Relaxed structures: amorphous Ge34As19Ga7S40

A learned potential made each cell by melting and quenching, and set its density. DFT then relaxed only the atoms.

A cell of the glass (As15Ga5Ge27S32), relaxed in r2SCAN-D3:
79
Lattice="12.4493 0 0 0 12.4493 0 0 0 12.4493" pbc="T T T"
As 7.216 5.245 0.083
S 1.571 6.431 0.247
Ga 9.597 5.665 0.354
S 9.779 3.38 0.683
S 9.774 12.395 0.999
S 2.099 0.049 1.148
S 8.348 9.1 1.115
Ge 10.511 10.106 1.183
As 5.544 2.645 1.484
S 5.705 11.423 1.589
Ge 12.021 3.056 1.731
S 10.798 6.969 1.837
Ge 0.302 5.63 1.92
Ge 3.379 1.601 2.115
As 6.774 6.032 2.384
S 4.158 8.179 2.387
As 4.667 4.748 2.581
S 2.065 3.254 2.885
Ge 6.142 9.614 3.005
As 7.169 1.998 3.225
Ge 9.584 0.462 3.423
As 2.318 8.731 3.351
S 10.84 10.615 3.69
Ge 7.836 4.301 3.846
As 1.481 6.516 4.052
Ga 10.256 6.67 4.13
S 3.58 0.588 4.203
S 10.011 4.391 4.312
S 8.411 7.918 4.489
S 7.984 11.444 4.546
S 12.226 1.256 4.639
Ge 5.436 1.812 4.955
As 4.487 4.202 5.046
Ge 0.307 11.356 4.997
Ge 1.926 2.333 5.089
As 12.13 7.582 5.335
Ge 9.485 9.642 5.524
S 5.3 10.211 5.63
As 6.486 5.376 5.685
Ge 3.009 9.712 6.054
Ge 6.45 12.195 6.064
Ga 11.271 1.301 6.789
As 8.899 2.047 6.836
S 3.5 7.666 7.139
S 11.546 11.426 7.117
Ge 12.097 6.029 7.388
As 9.467 6.093 7.457
Ge 5.853 7.903 7.48
S 2.812 11.57 7.727
Ge 6.778 4.434 7.954
As 8.037 12.404 8.03
S 0.354 2.079 8.221
S 5.337 2.713 8.201
Ga 0.698 12.306 8.537
As 9.064 3.865 8.589
S 0.304 8.039 8.622
S 5.704 9.787 9.147
S 2.118 5.134 9.219
S 5.715 6.039 9.242
Ge 6.45 1.18 9.413
Ge 2.467 7.395 9.418
Ge 9.193 7.184 9.638
S 9.839 9.282 9.722
Ge 3.518 10.628 9.808
Ge 3.243 2.049 10.015
S 4.752 0.226 10.581
S 0.305 11.73 10.697
Ge 11.814 8.452 10.801
S 10.788 6.091 10.871
Ge 7.053 7.02 10.899
Ge 10.006 2.489 10.954
S 7.534 1.851 11.275
As 5.577 8.935 11.282
Ge 8.761 12.158 11.299
Ga 1.955 4.634 11.409
Ge 1.603 0.935 11.564
S 3.833 3.422 11.796
S 0.334 2.928 11.891
Ge 7.053 10.59 12.432

A cell of the glass (As16Ga6Ge28S33), relaxed in r2SCAN-D3:
83
Lattice="12.6507 0 0 0 12.6507 0 0 0 12.6507" pbc="T T T"
S 7.379 4.701 0.134
Ga 8.717 6.534 0.277
Ga 8.48 2.729 0.564
Ge 5.557 8.261 0.654
S 4.865 11.982 0.717
S 10.565 12.256 0.67
Ge 11.894 4.246 0.852
S 4.408 6.393 1.257
Ge 8.745 10.023 1.491
Ge 3.715 1.363 1.578
As 10.8 6.299 1.552
As 12.546 8.034 1.646
As 1.096 1.34 1.684
S 7.597 7.852 1.763
S 10.317 2.997 1.862
As 1.42 3.79 1.873
S 6.89 1.916 2.017
Ge 5.057 10.239 2.249
Ge 6.098 4.69 2.281
Ge 11.458 0.497 2.516
As 10.9 9.399 2.977
S 1.167 6.965 3.158
S 3.137 10.414 3.303
Ge 7.217 10.833 3.376
Ge 7.417 0.608 3.806
As 1.136 2.465 3.909
Ge 3.609 2.25 4.037
As 10.418 5.805 4.036
As 12.249 11.207 3.993
As 7.984 5.588 4.226
S 4.97 7.488 4.176
Ge 9.806 0.882 4.322
As 4.388 4.438 4.792
As 10.688 8.026 5.015
Ga 3.812 9.184 5.114
Ge 0.437 7.387 5.265
Ge 6.9 7.588 5.269
As 3.914 0.401 5.635
S 9.927 2.745 5.623
S 10.772 11.864 5.551
As 7.523 9.916 5.654
Ge 6.194 1.304 5.862
S 1.968 8.534 6.315
Ge 8.29 4.382 6.415
S 0.292 5.401 6.499
As 5.893 3.601 6.564
As 5.339 10.312 6.711
Ge 2.885 4.505 6.836
S 7.546 0.365 7.346
Ge 2.932 1.96 7.274
S 6.79 6.908 7.44
S 0.841 1.208 7.591
Ge 9.645 1.475 7.695
S 10.737 7.924 8.093
Ge 5.312 8.415 8.331
Ga 12.17 6.222 8.543
Ge 3.512 6.566 8.629
S 1.377 10.35 8.771
S 4.34 1.837 9.087
Ge 8.701 3.558 9.087
S 8.517 10.387 9.228
Ga 0.728 12.436 9.304
S 10.885 4.685 9.794
S 1.26 6.936 9.914
Ge 9.876 8.746 9.943
S 11.22 12.28 9.862
S 5.173 11.241 9.956
S 1.47 3.609 10.188
S 4.759 5.797 10.396
Ge 0.902 9.11 10.497
Ge 3.032 2.129 10.777
S 8.39 7.203 10.768
Ge 6.311 8.459 10.819
As 7.159 10.812 11.067
S 8.814 1.805 11.158
Ge 12.108 3.325 11.187
S 1.941 0.229 11.344
Ge 10.933 1.016 11.529
S 11.471 9.109 11.484
Ga 3.61 11.21 11.576
Ge 3.251 5.4 12.081
S 2.383 9.374 12.158
S 4.333 2.858 12.451

A cell of the glass (As16Ga6Ge28S33), relaxed in r2SCAN-D3:
83
Lattice="12.6507 0 0 0 12.6507 0 0 0 12.6507" pbc="T T T"
Ge 6.1 7.44 0.125
S 6.001 1.084 0.684
S 9.07 2.764 0.661
Ge 5.88 9.837 0.718
S 3.514 10.241 0.677
Ge 3.365 4.546 1.001
Ge 11.926 4.077 1.236
S 8.867 11.62 1.247
As 0.459 12.187 1.199
Ge 10.98 7.149 1.393
Ge 2.776 8.128 1.4
Ge 0.301 8.713 1.445
As 7.717 6.276 1.658
S 8.997 8.16 1.913
Ge 9.551 0.998 2.018
As 11.934 1.478 2.3
S 1.488 4.803 2.262
S 5.098 4.459 2.409
S 10.956 5.442 2.842
Ge 7.464 10.408 2.836
As 12.253 10.59 2.846
S 4.244 8.053 3.131
S 7.749 3.209 3.682
S 2.719 1.604 4.025
Ge 4.631 6.004 3.994
Ge 8.413 1.121 4.163
Ge 5.368 2.086 4.197
Ga 1.859 3.714 4.341
Ge 1.63 10.428 4.389
As 6.414 12.365 4.388
Ge 12.017 1.371 4.827
S 6.489 6.365 5.118
Ge 1.465 0.143 5.207
S 12.465 3.538 5.392
S 3.082 5.268 5.406
Ge 10.271 8.26 5.502
Ga 7.224 4.274 5.644
As 0.128 7.593 5.818
As 9.945 0.856 6.042
Ge 10.382 10.935 6.141
S 3.559 8.617 6.314
As 0.093 9.976 6.419
S 5.595 2.866 6.531
S 9.138 4.159 6.763
Ge 6.461 12.186 6.946
S 4.12 12.014 7.042
S 9.448 7.516 7.448
Ge 1.826 0.57 7.717
S 6.7 10.06 7.733
Ge 4.497 9.929 7.779
Ga 2.903 7.14 7.885
S 2.422 2.67 7.981
Ge 0.134 3.246 8.091
As 0.472 6.74 8.104
S 12.188 0.819 8.235
S 9.667 11.009 8.24
Ge 6.825 1.777 8.325
S 4.684 5.958 8.515
Ge 8.064 4.109 8.772
Ge 0.089 9.08 8.876
Ge 10.249 8.941 8.981
S 3.767 9.005 9.716
S 5.157 1.054 9.78
S 10.113 3.711 9.775
Ge 3.647 4.779 10.091
S 2.208 12.427 10.122
Ga 12.618 0.157 10.453
S 8.917 0.47 10.566
As 7.397 7.186 10.65
Ga 2.514 10.328 11.08
S 5.712 4.271 11.214
As 9.299 8.673 11.282
Ge 10.026 2.195 11.358
S 6.471 10.638 11.369
S 12.253 2.061 11.62
As 0.354 9.303 11.627
Ge 5.076 2.22 11.695
As 10.683 6.608 11.662
As 8.545 5.46 12.043
As 11.581 11.245 12
Ga 7.469 12.458 12.168
As 3.74 6.605 12.328
S 3.01 2.599 12.61

A cell of the glass (As15Ga5Ge27S32), relaxed in r2SCAN-D3:
79
Lattice="12.4493 0 0 0 12.4493 0 0 0 12.4493" pbc="T T T"
S 3.417 2.144 0.031
Ge 2.367 8.536 0.534
S 6.055 11.344 0.738
S 9.268 1.163 0.756
Ga 2.973 4.188 0.99
Ga 11.103 12.282 1.029
Ge 12.203 3.082 1.356
S 0.529 0.996 1.752
S 5.746 8.096 1.854
As 8.083 4.574 2.01
S 4.839 4.885 1.979
Ge 9.852 2.852 2.086
As 6.159 3.059 2.208
S 1.118 4.557 2.231
As 8.653 9.658 2.295
Ga 12.157 8.42 2.361
Ge 5.092 10.295 2.634
As 10.814 10.611 2.736
S 1.847 8.764 2.841
S 10.751 6.769 3.026
S 3.501 1.639 3.548
Ge 1.978 12.356 3.484
S 7.299 10.92 3.582
Ge 6.521 6.545 3.662
Ge 8.855 7.705 3.763
As 9.749 2.161 4.467
Ge 10.636 12.273 4.559
As 12.067 2.823 5.224
S 5.296 7.755 5.279
Ge 0.36 0.445 5.398
S 6.378 0.658 5.407
S 12.376 9.124 5.435
As 3.245 2.703 5.516
S 5.146 3.994 5.614
As 1.849 5.949 5.685
S 8.812 8.352 5.958
Ge 7.162 11.062 6.005
Ge 2.073 8.491 6.119
Ge 4.233 5.996 6.176
Ge 4.669 1.101 6.743
Ge 9.453 11.753 6.685
Ge 10.811 8.701 6.893
S 3.592 11.532 6.965
S 9.192 1.385 7.477
As 11.893 3.36 7.634
As 0.454 11.703 7.583
As 5.301 10.306 7.695
As 1.599 4.698 7.791
S 8.042 4.594 7.917
S 11.082 6.683 7.911
S 4.764 6.115 8.359
As 10.733 10.633 8.369
S 1.796 8.466 8.632
As 0.609 1.405 8.698
Ga 4.137 8.159 8.898
As 5.189 1.789 9.061
Ga 9.016 6.294 9.092
S 7.903 8.303 9.119
Ge 0.65 6.482 9.232
Ge 7.309 3.139 9.438
Ge 5.784 11.906 9.623
Ge 9.076 1.339 9.753
S 7.942 11.8 10.374
Ge 11.499 1.121 10.514
Ge 2.586 3.25 10.476
Ge 9.01 9.449 10.741
S 4.937 8.544 11.049
S 6.206 4.25 11.122
S 9.62 5.529 11.131
S 11.754 11.584 11.441
S 12.302 3.037 11.492
S 2.626 5.44 11.504
Ge 4.624 10.794 11.587
Ge 0.135 6.056 11.773
Ge 7.678 5.681 12.247
S 2.566 10.885 12.227
Ge 5.831 2.064 12.323
Ge 7.015 8.234 12.313
S 12.414 8.404 12.428

A cell of the glass (As14Ga6Ge27S31), relaxed in r2SCAN-D3:
78
Lattice="12.39 0 0 0 12.39 0 0 0 12.39" pbc="T T T"
As 8.02 3.963 0.166
Ga 9.924 11.772 0.239
S 7.987 0.614 0.319
Ge 10.075 5.356 0.339
As 5.821 9.138 0.257
Ge 0.936 1.104 0.365
Ge 6.74 5.997 0.359
S 1.452 6.551 0.352
S 9.682 7.56 0.886
Ge 11.833 9.184 0.889
As 4.424 0.445 0.965
As 1.95 3.16 1.331
Ge 2.919 10.689 1.257
Ge 11.848 4.478 1.882
Ge 6.603 12.316 1.985
S 10.697 10.836 2.059
S 5.915 6.809 2.336
Ga 8.606 3.117 2.396
As 6.515 9.917 2.516
As 1.258 12.244 2.455
S 10.764 2.529 2.556
As 3.109 1.524 2.76
S 0.472 8.73 3.045
As 4.202 10.076 3.337
Ge 2.726 7.706 3.36
S 7.578 1.298 3.581
S 4.932 3.851 3.712
S 8.508 5.003 3.905
Ge 6.319 5.493 4.074
As 11.428 5.374 4.202
Ge 11.339 7.853 4.509
As 9.246 9.27 4.532
S 1.18 5 4.647
Ga 5.951 2.235 5.003
Ge 5.41 10.861 5.513
S 4.603 0.61 5.711
As 1.51 11.862 5.696
S 10.009 10.946 5.77
Ge 9.649 4.183 5.881
S 6.048 6.804 5.869
Ge 2.395 8.095 5.887
Ge 8.062 7.833 6.325
S 0.097 8.371 6.419
As 2.968 3.102 6.473
Ge 3.222 10.276 6.53
S 6.843 3.298 6.755
Ge 12.052 10.632 6.753
As 1.204 4.729 6.938
S 9.72 6.342 6.927
Ge 1.811 1.183 7.414
Ge 2.954 6.4 7.612
Ge 4.941 3.578 8.048
S 12.202 1.756 8.218
S 7.457 8.834 8.214
S 3.314 10.318 8.765
S 11.723 10.496 8.942
S 7.217 0.615 8.973
Ge 10.859 7.076 9.02
Ge 3.25 0.121 9.115
Ge 5.411 5.954 9.064
Ge 5.251 1.543 9.486
S 7.602 5.299 9.463
S 1.738 7.294 9.503
Ge 8.448 7.357 9.625
Ga 12.224 0.141 9.743
S 2.117 3.7 10.152
S 11.026 5.167 10.554
Ga 7.439 11.696 10.741
Ga 0.921 5.555 10.79
S 1.834 12.27 10.949
S 9.235 10.36 10.984
S 5.461 10.76 11.2
Ge 2.982 7.798 11.531
S 4.662 5.639 11.588
S 11.241 1.079 11.661
As 5.368 2.159 11.876
Ge 3.494 3.659 11.889
Ge 7.904 8.135 11.875

A cell of the glass (As16Ga6Ge28S33), relaxed in r2SCAN-D3:
83
Lattice="12.6507 0 0 0 12.6507 0 0 0 12.6507" pbc="T T T"
Ge 1.779 11.997 0.11
As 5.062 6.834 0.231
As 1.647 2.84 0.533
As 11.789 3.155 0.734
Ga 11.922 8.557 0.689
Ge 9.704 6.119 0.804
S 0.013 10.778 1.068
Ge 8.806 1.067 1.285
As 3.524 8.356 1.493
S 9.709 8.463 1.45
As 11.268 0.915 1.632
S 2.063 0.956 1.737
Ge 5.543 12.308 1.94
As 2.411 4.669 2.112
S 7.986 2.922 2.21
S 7.861 11.925 2.179
Ge 4.709 10.058 2.892
Ge 11.592 4.119 3.028
S 0.29 8.056 3.011
As 4.498 3.819 3.062
S 10.136 5.741 3.072
Ga 0.86 10.217 3.133
S 2.839 11.115 3.63
As 11.274 1.781 3.989
Ge 0.992 4.915 4.129
Ge 2.175 7.213 4.222
Ge 7.347 2.232 4.299
Ge 5.53 0.48 4.424
Ge 5.614 5.533 4.504
As 7.021 7.631 4.565
Ge 9.172 11.025 4.762
S 12.169 11.056 4.771
Ge 0.708 0.686 5.238
As 5.288 9.286 5.227
As 9.365 0.96 5.261
Ga 3.621 3.239 5.302
S 7.329 4.241 5.286
S 1.427 3.395 5.73
S 10.629 7.965 5.671
As 6.732 11.343 5.68
S 4.183 1.204 6.047
S 1.919 8.377 6.193
Ga 12.568 9.263 6.213
S 4.239 5.477 6.348
S 10.821 4.405 6.475
Ge 7.519 7.054 6.926
Ge 9.863 6.335 6.994
Ge 9.776 9.977 7.049
S 12.451 0.818 7.443
Ge 10.271 0.952 7.632
S 7.971 8.969 8.034
S 6.911 1.863 8.061
Ge 6.918 12.261 8.072
Ge 5.599 6.025 8.198
S 11.727 9.919 8.169
Ga 11.337 4.203 8.667
As 0.867 6.534 8.692
S 3.262 11.496 8.736
S 9.124 11.894 8.698
As 4.711 8.238 8.825
Ge 2.462 0.993 9.418
S 10.105 6.079 9.368
S 10.248 2.326 9.509
S 0.741 4.419 9.517
Ge 4.789 4.151 9.785
Ge 5.15 11.761 9.801
Ga 7.948 2.391 9.994
Ge 2.829 7.262 10.033
Ge 11.858 7.271 10.404
S 4.519 1.024 10.871
S 0.827 0.323 11.045
Ge 5.849 8.241 11.037
S 1.847 9.065 10.967
S 6.83 4.049 11.056
S 11.148 9.279 11.118
S 7.965 7.598 11.182
As 3.47 5.495 11.582
S 7.806 0.877 11.828
As 5.646 10.536 11.827
Ge 8.905 9.514 12.053
Ge 3.301 10.043 12.378
Ge 5.841 2.189 12.541
S 12.193 6.385 12.508
